Relaxed structures: amorphous Ni46Fe38B16

A learned potential made each cell by melting and quenching, and DFT then relaxed it at 0 K.

A cell of the glass, with its volume free (16 B, 38 Fe and 46 Ni atoms), relaxed in r2SCAN:
100
Lattice="10.1228 0 0 0 10.1228 0 0 0 10.1228" pbc="T T T"
Fe 5.626 1.027 0.014
B 4.276 9.317 0.01
Ni 2.989 0.834 0.291
Ni 3.847 7.347 0.357
Fe 5.418 3.771 0.605
Ni 7.837 4.89 0.616
Ni 9.886 6.604 0.663
Fe 7.58 7.322 0.81
Ni 2.714 3.412 0.905
B 5.489 8.254 0.944
B 4.244 2.146 1.026
Fe 0.266 4.127 1.11
Fe 7.171 9.727 1.131
B 9.417 2.314 1.245
Ni 7.437 2.498 1.304
Ni 9.733 9.077 1.265
Ni 2.158 5.81 1.454
Fe 2.057 8.944 1.511
Fe 5.552 6.001 1.554
Fe 1.01 1.357 1.944
Ni 4.568 9.836 1.991
Ni 8.727 0.899 2.519
B 0.298 5.502 2.505
Ni 5.5 2.026 2.576
Ni 3.215 1.908 2.682
Fe 6.594 4.136 2.758
Ni 4.096 4.397 2.811
Ni 0.577 7.394 2.843
Fe 3.785 7.386 2.822
Fe 6.182 7.947 2.781
Ni 8.363 6.081 2.868
Fe 9.154 3.602 3.066
Fe 1.569 3.718 3.089
Fe 8.482 8.503 3.152
Fe 6.575 0.083 3.468
Ni 0.379 9.744 3.528
Ni 2.731 9.931 3.627
Ni 2.465 5.824 3.931
B 4.494 0.87 4.013
Ni 5.855 6 4.112
Ni 7.295 2.255 4.179
B 7.693 4.823 4.292
Fe 9.746 1.699 4.529
Fe 4.6 8.876 4.521
Fe 0.191 5.628 4.592
Fe 1.961 8.012 4.643
Fe 2.038 1.89 4.672
Fe 4.418 2.87 4.764
B 4.232 4.959 4.835
B 0.494 3.577 4.91
Ni 6.88 8.055 5.016
Ni 8.41 10.021 5.114
Ni 9.764 7.967 5.25
Ni 8.717 3.677 5.526
Ni 2.292 4.139 5.571
Ni 6.304 4.141 5.599
Ni 4.023 6.812 5.554
Ni 6.046 0.501 5.695
Ni 8.124 6.115 5.724
Fe 0.948 10.005 5.78
Ni 3.672 0.741 5.947
Fe 7.743 1.841 6.571
Fe 0.781 2.346 6.644
Fe 1.828 6.436 6.602
B 3.219 2.689 6.713
Fe 2.833 8.763 6.728
Ni 0.103 4.751 6.831
B 9.71 6.659 6.771
Fe 5.397 8.686 6.823
Ni 4.202 4.626 6.924
Fe 6.094 6.392 6.904
Fe 7.986 8.456 7.023
Fe 5.405 2.361 7.137
Ni 9.439 0.354 7.528
Fe 7.589 4.522 7.641
B 1.314 9.837 7.786
Ni 0.355 8.137 7.856
Ni 2.325 1.325 8.021
Ni 2.049 3.974 8.05
Ni 9.188 2.794 8.08
Fe 3.984 7.037 8.059
Fe 4.432 0.182 8.234
Ni 6.934 0.319 8.17
B 5.463 4.231 8.436
Ni 8.438 6.606 8.517
Fe 4.006 2.71 8.999
Fe 6.889 2.782 9.057
Ni 9.906 4.829 9.091
Ni 1.721 6.51 9.111
Ni 5.986 8.407 9.145
Ni 2.537 8.815 9.13
Fe 6.084 5.992 9.322
Fe 8.606 8.905 9.335
Ni 3.763 5.095 9.502
Ni 0.701 0.093 9.603
Fe 0.85 2.446 9.679
Ni 8.653 1.12 9.882
B 1.71 4.705 9.882
B 0.738 8.116 9.917
B 8.824 3.287 9.995

A cell of the glass, with its volume free (16 B, 38 Fe and 46 Ni atoms), relaxed in r2SCAN:
100
Lattice="10.1348 0 0 0 10.1348 0 0 0 10.1348" pbc="T T T"
Ni 3.527 0.839 0.122
Fe 5.194 5.993 0.082
Ni 4.771 8.669 0.331
Fe 4.816 3.032 0.423
Ni 7.826 6.101 0.427
Ni 0.413 7.148 0.426
Ni 6.976 9.765 0.356
Ni 1.024 4.739 1.034
Fe 3.279 4.977 0.981
Fe 2.449 8.885 0.975
Ni 0.192 9.543 1.141
Ni 7.393 1.933 1.232
Fe 8.717 3.929 1.183
Ni 9.949 1.811 1.408
Fe 2.072 2.676 1.434
B 3.86 7.192 1.403
B 8.536 0.198 1.551
B 1.714 0.631 1.63
Ni 8.491 8.093 1.646
Fe 5.353 0.872 1.744
Fe 6.233 4.704 1.939
Fe 6.168 7.363 1.989
B 7.785 6.102 2.427
Ni 2.076 6.879 2.38
B 0.309 7.907 2.445
Ni 9.774 6.008 2.491
Ni 4.116 3.401 2.574
Ni 4.254 8.755 2.723
Ni 3.321 0.963 2.873
Fe 6.955 9.6 2.865
Fe 4.4 6.05 3.055
Ni 9.968 3.493 3.155
B 8.268 4.522 3.209
Ni 1.909 4.636 3.279
Fe 8.454 1.508 3.402
Fe 1.769 9.229 3.351
Ni 9.506 9.517 3.443
Ni 1.021 1.429 3.456
Ni 6.672 2.995 3.481
B 2.624 2.733 3.799
B 5.22 4.327 3.953
Fe 8.25 7.495 4.068
Fe 6.799 5.58 4.181
B 3.515 9.447 4.439
Ni 5.323 0.244 4.484
Fe 5.796 7.919 4.486
Ni 4.562 2.433 4.622
Ni 0.544 7.522 4.643
Ni 3.086 7.447 4.669
Ni 9.692 5.349 4.754
Ni 3.539 4.617 4.944
Fe 8.447 3.441 5.195
Ni 7.796 9.583 5.226
Fe 2.691 1.082 5.299
Fe 1.202 3.297 5.253
Fe 9.779 1.213 5.418
B 9.851 9.241 5.413
Ni 7.133 1.657 5.696
Fe 5.925 3.976 5.902
Fe 4.864 6.299 5.981
Ni 1.661 9.245 6.023
Ni 1.623 5.558 6.06
Fe 7.792 5.885 6.243
B 6.11 9.949 6.293
Fe 4.17 9.101 6.398
B 10.032 6.335 6.607
Fe 3.345 3.079 6.673
Ni 8.979 7.997 6.66
Ni 5.152 1.522 6.835
Ni 6.504 8.015 6.825
Fe 9.831 4.261 7.019
Ni 2.728 7.303 7.064
Fe 1.038 2.029 7.333
B 1.716 3.997 7.495
Ni 8.823 1.946 7.576
Fe 7.506 3.728 7.628
Ni 10.08 10.016 7.559
Ni 2.988 0.84 7.683
Fe 7.644 9.979 7.783
Fe 3.509 5.22 7.918
Fe 6.314 5.752 8.069
Ni 5.12 3.605 8.247
Fe 0.802 7.894 8.207
Ni 4.664 7.425 8.301
Fe 8.867 6.193 8.42
Fe 5.287 9.835 8.444
B 4.385 1.819 8.712
Fe 1.118 5.549 8.686
Ni 2.845 9.033 8.762
Ni 6.497 1.71 9.072
Ni 2.7 3.073 9.155
Fe 6.829 7.832 9.271
Ni 9.012 8.579 9.337
Fe 0.119 3.208 9.359
Fe 1.224 0.746 9.524
B 8.233 2.676 9.542
Ni 8.931 0.819 9.663
Ni 6.833 4.058 9.842
Ni 2.834 6.882 9.761
B 9.685 5.354 10.114

A cell of the glass, with its volume free (16 B, 38 Fe and 46 Ni atoms), relaxed in r2SCAN:
100
Lattice="10.1126 0 0 0 10.1126 0 0 0 10.1126" pbc="T T T"
Fe 4.797 7.508 0.18
Fe 6.656 1.818 0.35
Fe 2.228 9.322 0.512
Ni 7.778 6.671 0.748
B 2.658 7.232 0.844
B 7.847 0.181 0.931
Fe 8.968 2.211 0.999
Fe 4.862 3.403 0.965
Ni 9.951 9.853 1.05
Ni 9.367 4.628 1.134
Fe 3.536 1.248 1.206
Fe 5.855 5.442 1.201
Ni 1.671 5.299 1.258
B 1.355 0.977 1.477
Fe 10.015 7.181 1.598
Ni 5.733 10.073 1.586
Fe 1.016 3.019 1.817
Ni 7.149 3.65 2.207
Ni 3.714 6.184 2.227
Ni 6.082 7.597 2.201
Fe 3.887 8.656 2.181
Ni 8.087 8.781 2.2
Fe 3.105 3.657 2.616
Fe 1.649 8.161 2.746
Fe 7.547 1.23 2.78
Fe 8.354 5.846 2.869
B 9.914 9.113 2.946
Ni 10.083 1.09 3.011
Fe 5.235 2.061 2.976
B 4.328 0.29 3.164
B 6.396 6.005 3.286
Fe 2.474 1.177 3.416
Fe 0.782 5.395 3.359
Ni 9.206 3.441 3.452
Ni 5.177 4.504 3.481
B 3.124 7.201 3.824
Fe 6.015 9.375 3.841
Ni 4.972 6.927 4.304
Fe 9.651 7.451 4.272
B 8.438 1.858 4.542
Ni 1.504 3.312 4.492
Ni 3.036 5.3 4.506
Ni 7.336 7.526 4.527
Fe 8.601 9.77 4.489
B 9.204 5.24 4.635
Fe 3.416 9.118 4.609
Ni 0.959 9.584 4.597
Fe 6.587 2.898 4.767
B 6.969 0.876 4.872
Ni 3.896 2.963 4.949
Ni 7.153 5.103 4.894
Ni 1.689 7.311 5.126
Ni 4.999 0.909 5.284
Ni 0.142 1.605 5.28
B 5.22 8.385 5.695
Fe 2.432 1.204 5.944
Fe 8.969 3.564 5.882
Fe 0.825 5.245 5.853
B 2.636 4.152 6.048
Ni 6.866 9.357 6.201
Ni 4.78 4.802 6.311
Ni 8.727 6.236 6.378
Ni 3.737 7.152 6.379
Fe 6.246 6.62 6.5
Ni 9.428 9.017 6.577
Fe 8.066 1.425 6.663
Ni 1.788 9.063 6.745
Ni 4.042 9.542 6.945
Ni 5.774 2.57 6.97
Fe 1.084 3.158 7.23
B 4.296 1.284 7.261
Fe 7.303 4.413 7.379
Fe 0.62 7.017 7.446
Ni 0.273 0.956 7.469
Ni 3.42 3.03 7.453
B 9.635 4.687 7.493
Ni 2.599 5.381 7.7
Fe 7.854 7.925 7.881
B 4.509 6.175 8.025
Ni 5.434 8.152 8.03
Fe 6.227 0.39 8.147
Ni 2.61 0.831 8.414
B 7.081 2.387 8.469
Ni 9.067 2.894 8.48
Ni 3.015 7.808 8.63
Ni 5.169 4.244 8.742
Fe 0.748 9.269 8.788
Ni 8.893 5.873 8.894
Fe 8.492 0.5 9.026
Ni 6.404 6.218 8.96
Ni 4.678 1.927 9.184
Fe 0.716 4.505 9.317
Ni 4.387 9.726 9.609
Ni 0.77 1.644 9.737
Ni 1.122 6.921 9.727
Ni 9.14 8.176 9.717
Fe 2.637 3.198 9.807
Fe 7.409 4.102 9.929
Fe 3.539 5.484 9.928
Ni 6.842 8.858 9.958

A cell of the glass, with its volume free (16 B, 38 Fe and 46 Ni atoms), relaxed in r2SCAN:
100
Lattice="10.1263 0 0 0 10.1263 0 0 0 10.1263" pbc="T T T"
B 4.514 2.555 0.005
Fe 9.863 5.734 0.197
Fe 4.292 7.096 0.171
Fe 5.801 0.791 0.323
Ni 2.897 9.183 0.325
Ni 9.248 1.692 0.491
Fe 2.223 5.462 0.499
Ni 6.154 5.678 0.737
Fe 9.291 8.096 0.659
Ni 6.606 8.291 0.675
Ni 8.111 4.134 0.795
Fe 2.78 3.189 0.861
Fe 1.601 0.96 1.117
B 7.384 1.963 1.219
Ni 5.835 3.236 1.231
B 9.782 10.05 1.231
Fe 0.524 3.382 1.499
B 1.042 6.824 1.527
Ni 7.866 0.036 1.613
Ni 4.67 9.181 1.768
Ni 4.133 4.991 1.943
Ni 7.949 6.7 1.884
Ni 1.072 8.832 1.856
Ni 3.972 1.492 1.98
Ni 2.972 7.314 2.055
Ni 9.409 5.032 2.722
Fe 5.536 6.76 2.706
Ni 8.37 2.679 2.768
B 9.944 6.937 2.783
B 2.021 1.952 2.853
Ni 6.957 4.746 2.935
Fe 0.048 1.113 2.952
Fe 6.149 1.202 2.978
Ni 1.66 5.582 3.081
Ni 9.074 8.627 3.227
Fe 6.57 8.777 3.185
Ni 2.54 10.073 3.308
Fe 5.225 3.288 3.546
Ni 2.861 3.534 3.524
B 4.581 9.958 3.558
Ni 1.247 7.846 4.034
Ni 3.987 8.096 4.037
Ni 8.048 0.454 4.077
Fe 0.512 3.491 4.079
Fe 7.96 6.612 4.227
B 7.216 3.036 4.279
Ni 4.077 5.613 4.269
Fe 4.094 1.497 4.686
B 2.447 6.557 4.806
Ni 8.495 4.414 4.874
B 7.724 8.725 4.943
Fe 0.324 9.828 4.854
Ni 1.704 1.643 4.951
B 4.053 3.87 5.216
Fe 0.295 5.754 5.225
Ni 6.162 4.683 5.261
Fe 5.787 9.626 5.293
Ni 9.026 2.187 5.386
Fe 5.969 7.139 5.426
Ni 6.496 1.683 5.484
Fe 2.842 9.436 5.671
Ni 9.264 7.826 5.819
Ni 2.428 4.911 6.048
B 5.219 2.945 6.185
Ni 8.455 -0.001 6.338
B 0.229 1.125 6.342
Ni 3.767 7.079 6.284
Ni 3.295 2.661 6.614
B 9.382 4.215 6.637
Fe 1.419 7.35 6.663
Ni 0.824 3.066 6.818
Fe 7.996 5.854 6.914
B 4.94 8.593 6.935
Fe 7.369 3.291 6.981
Ni 4.412 0.486 7.097
Fe 4.756 4.78 7.177
Fe 7.189 8.34 7.209
Ni 0.435 9.374 7.208
Fe 1.949 0.957 7.464
Ni 6.671 0.72 7.776
Ni 0.599 5.392 7.814
Fe 9.178 1.544 8.033
Fe 2.985 8.745 8.109
Ni 5.171 2.572 8.249
Fe 5.475 6.848 8.152
Ni 9.486 7.525 8.241
Fe 3.005 6.125 8.328
Ni 2.618 3.789 8.504
Ni 6.715 4.657 8.743
Fe 9.175 3.851 8.787
Fe 5.299 9.147 9.009
Fe 8.086 9.611 9.225
Fe 3.406 1.048 9.348
Ni 1.038 2.223 9.281
Ni 7.298 2.374 9.374
Fe 7.698 6.669 9.383
Fe 0.587 9.862 9.442
B 1.001 4.187 9.58
Fe 1.393 7.481 9.561
Ni 4.487 4.571 9.671
